Relaxed surfaces of BaTlLaSc2S4Se2 (Cc)

Miller indices refer to the conventional cell with roughly a = 11.4 Å, b = 12.2 Å, c = 8.1 Å, beta = 94.7°. A slab's termination, or an adsorbate's site, needn't be the most stable one. Unless it was free, the lattice is the bulk crystal's, which may come from another functional.

A (110) slab (4 Ba, 4 La, 16 S, 8 Sc, 8 Se and 4 Tl atoms), relaxed in r2SCAN with the first 20 atoms held:
44
Lattice="8.094 0 0 0.4697 8.3812 0 0 0 31.871" pbc="T T F"
Ba 6.53 7.165 12.107
Se 4.891 1.645 12.682
Sc 4.239 4.151 13.158
Se 3.549 6.682 13.372
S 6.751 4.327 13.733
Ba 2.013 1.217 14.376
Se 7.596 8.37 14.946
Sc 6.11 2.404 15.376
Tl 1.099 5.504 15.354
S 3.797 3.492 15.61
Tl 5.146 6.476 16.261
S 0.235 2.887 16.764
S 2.704 8.176 17.321
Sc 7.816 0.38 17.456
S 5.502 1.516 17.791
S 7.844 6.361 18.286
La 2.823 2.582 18.375
S 4.282 5.252 18.969
La 6.87 3.667 19.386
Sc 2.063 6.671 19.354
Tl 5.579 6.41 8.093
S 0.953 2.31 8.645
S 3.123 7.55 9.066
Sc 0.703 8.376 9.178
S 5.948 0.786 9.394
S 8.271 5.84 9.875
La 3.265 1.844 10.146
S 4.722 4.625 10.527
La 7.367 3.118 10.844
Sc 2.456 6.027 10.96
Se 0.772 0.414 11.656
S 1.9 3.725 12.14
Se 0.37 1.004 19.967
S 1.47 4.297 20.463
Ba 6.156 7.713 20.625
Se 4.412 2.164 20.965
Sc 3.713 4.771 21.538
Se 3.024 7.233 21.865
S 6.383 4.818 22.093
Ba 1.52 1.786 22.72
Sc 5.475 2.801 23.211
Se 6.776 0.682 23.733
Tl 0.648 6.211 23.764
S 3.423 3.871 23.928

A (010) slab (4 Ba, 4 La, 16 S, 8 Sc, 8 Se and 4 Tl atoms), relaxed in r2SCAN:
44
Lattice="8.094 0 0 0.9395 11.4308 0 0 0 26.7303" pbc="T T F"
Se 5.581 7.201 8.113
Tl 5.344 2.275 8.216
Se 7.792 4.526 8.308
La 7.656 9.363 8.555
Ba 2.613 5.678 8.864
S 5.257 10.858 9.001
S 7.817 0.603 9.191
S 2.26 8.881 9.164
S 2.734 2.579 9.896
Sc 2.072 0.06 10.066
Sc 4.577 8.565 10.18
Sc 8.326 2.943 10.31
Sc 6.606 5.813 10.345
S 7.079 8.345 11.028
S 5.951 3.43 11.291
S 4.246 6.32 11.368
S 0.717 5.139 11.716
Ba 5.978 0.092 11.794
Se 3.899 10.194 12.168
Se 0.784 1.637 12.541
La 3.272 3.767 12.646
Tl 1.586 7.941 12.707
Tl 5.633 7.941 14.024
La 7.319 3.767 14.084
Se 4.831 1.637 14.189
Se 7.946 10.194 14.562
Ba 1.931 0.092 14.936
S 4.764 5.139 15.014
S 1.904 3.43 15.44
S 8.293 6.32 15.363
S 3.032 8.345 15.702
Sc 4.279 2.943 16.421
Sc 2.559 5.813 16.386
Sc 8.624 8.565 16.55
Sc 6.119 0.06 16.664
S 6.781 2.579 16.835
S 3.77 0.603 17.54
S 6.307 8.881 17.567
S 1.21 10.858 17.73
Ba 6.66 5.678 17.867
La 3.609 9.363 18.175
Se 3.745 4.526 18.423
Tl 1.297 2.275 18.515
Se 1.534 7.201 18.617

A (110) slab (4 Ba, 4 La, 16 S, 8 Sc, 8 Se and 4 Tl atoms), relaxed in r2SCAN with the first 21 atoms held:
44
Lattice="8.094 0 0 0.4697 8.3812 0 0 0 31.9516" pbc="T T F"
La 7.81 2.495 12.34
Sc 3.002 5.498 12.308
Se 1.784 8.239 12.877
S 2.394 3.152 13.363
Ba 7 6.579 13.422
Se 5.361 1.059 13.997
Sc 4.708 3.565 14.473
Se 4.018 6.096 14.687
S 7.221 3.741 15.047
Ba 2.483 0.631 15.691
Se 8.065 7.784 16.261
Sc 6.579 1.818 16.691
Tl 1.569 4.917 16.668
S 4.267 2.905 16.925
Tl 5.616 5.89 17.575
S 0.705 2.301 18.079
S 3.174 7.59 18.636
Sc 0.661 8.175 18.771
S 5.971 0.93 19.105
S 8.314 5.775 19.6
La 3.293 1.996 19.689
Se 8.284 7.333 7.847
Tl 2.307 4.272 8.391
S 4.772 2.356 8.712
Sc 6.862 1.119 8.774
Tl 6.082 5.372 9.174
S 1.003 1.837 9.771
S 3.64 6.932 10.284
Sc 1.205 7.535 10.274
S 6.406 0.178 10.956
La 3.75 1.392 11.223
S 0.708 5.185 11.183
S 5.251 4.113 11.972
S 4.688 4.679 20.209
La 7.393 3.131 20.69
Sc 2.439 6.103 20.734
Se 0.729 0.339 21.333
Ba 6.351 7.192 21.6
S 1.981 3.655 21.768
Se 4.872 1.648 22.495
Sc 4.462 4.225 22.627
S 6.802 4.55 23.114
Se 3.454 6.558 23.228
Ba 2.152 1.162 23.796

A (11-1) slab (4 Ba, 4 La, 16 S, 8 Sc, 8 Se and 4 Tl atoms), relaxed in r2SCAN with the first 18 atoms held:
44
Lattice="8.3944 0 0 -1.0119 11.2849 0 0 0 26.4056" pbc="T T F"
S 5.272 5.372 10.899
Se 6.705 0.089 11.149
Se -0.162 3.327 11.35
S 3.923 2.014 11.708
La 5.432 8.312 11.744
S -0.146 7.242 12.132
S 2.684 9.631 12.314
Tl 2.611 4.809 12.377
Ba 1.102 0.555 12.518
Ba 6.84 4.858 13.887
La 5.134 0.45 14.013
S 6.346 9.716 14.162
S 4.469 6.883 14.284
Tl 1.414 8.158 14.721
Se 7.677 2.019 14.944
S 4.328 2.979 15.281
S 2.39 0.187 15.362
Se 1.297 4.939 15.471
Ba 6.218 10.739 8.129
S 6.677 4.284 8.164
S 4.887 1.372 8.344
La 4.624 6.225 8.437
Se 7.102 7.873 8.891
Tl 2.036 2.694 9.022
S 3.756 8.839 9.218
S 1.866 6.023 9.319
Se 0.711 10.828 9.424
Sc 7.861 5.584 10.014
Sc 5.886 2.809 10.147
Sc 3.188 11.182 10.249
Sc 1.35 8.354 10.332
Sc 5.383 8.375 16.22
Sc 7.322 11.098 16.307
Sc 1.944 2.543 16.406
Sc 3.836 5.348 16.36
S 4.737 10.876 16.81
Se 6.343 5.414 17.174
La 5.987 2.492 17.478
S 3.34 7.568 17.517
Se -0.677 8.768 17.463
S 0.282 1.562 18.118
Tl 2.079 10.263 18.199
S 3.225 3.679 18.275
Ba 0.812 5.998 18.376

A (22-1) slab (6 Ba, 6 La, 24 S, 12 Sc, 12 Se and 6 Tl atoms), relaxed in r2SCAN with the first 26 atoms held:
66
Lattice="8.3944 0 0 -1.4648 17.7528 0 0 0 28.8769" pbc="T T F"
Ba 1.102 1.299 12.178
La 4.979 15.47 12.639
S 2.231 16.903 12.73
S 4.819 12.417 12.835
Sc 5.425 9.832 13.028
S -0.599 14.593 13.365
Se 1.297 6.421 13.479
La 5.134 1.704 13.621
Se -0.614 10.644 13.949
Se 7.677 3.495 13.969
S 4.328 4.513 13.961
Sc 3.786 7.053 14.059
Tl 2.159 12.384 14.417
S 5.894 17.607 14.442
S 3.47 9.528 14.729
Se 6.252 7.527 14.852
S 2.39 1.911 14.979
Sc 1.951 4.435 15.116
S 4.016 14.981 15.512
Tl 0.961 16.328 15.494
Ba 6.387 12.941 15.821
Sc -0.031 1.79 15.855
Ba 0.649 8.428 15.984
La 5.991 4.846 16.445
S 3.243 6.279 16.536
S 5.831 1.793 16.641
S 5.17 0.824 8.003
Ba 5.86 16.515 8.369
Se 0.273 17.071 9.621
Sc 6.04 2.351 9.664
Se 8.053 3.851 9.879
S 3.33 15.154 10.047
Se 6.654 14.111 10.122
La 4.19 12.395 10.216
Sc 2.69 17.639 10.179
S 6.223 10.497 10.627
Tl 2.455 5.212 10.69
S 3.954 2.449 10.99
Se 6.734 0.337 11.115
S 1.426 12.523 11.098
Sc 0.876 15.033 11.29
S 4.418 7.825 11.765
Sc -0.969 12.311 11.933
Tl 1.609 9.299 12.018
Ba 6.786 5.844 12.103
Sc 4.968 16.966 16.919
S 0.402 4.038 17.054
Se 0.828 13.517 17.191
Se 7.058 10.486 17.53
La 4.561 8.754 17.597
S 3.763 11.616 17.552
Se 0.422 0.079 17.826
Sc 3.313 14.208 17.884
Tl 3.137 1.66 18.118
S 6.921 6.905 18.336
S 2.829 16.693 18.295
Se 5.819 14.671 18.591
S 1.71 9.005 18.892
Sc 1.478 11.573 18.937
Tl 1.194 5.835 19.206
Sc 7.59 9.133 19.614
Ba 0.308 15.421 19.636
La 5.376 11.974 19.9
S 5.209 9.237 20.337
S 2.743 13.319 20.264
S -0.315 11.421 20.703
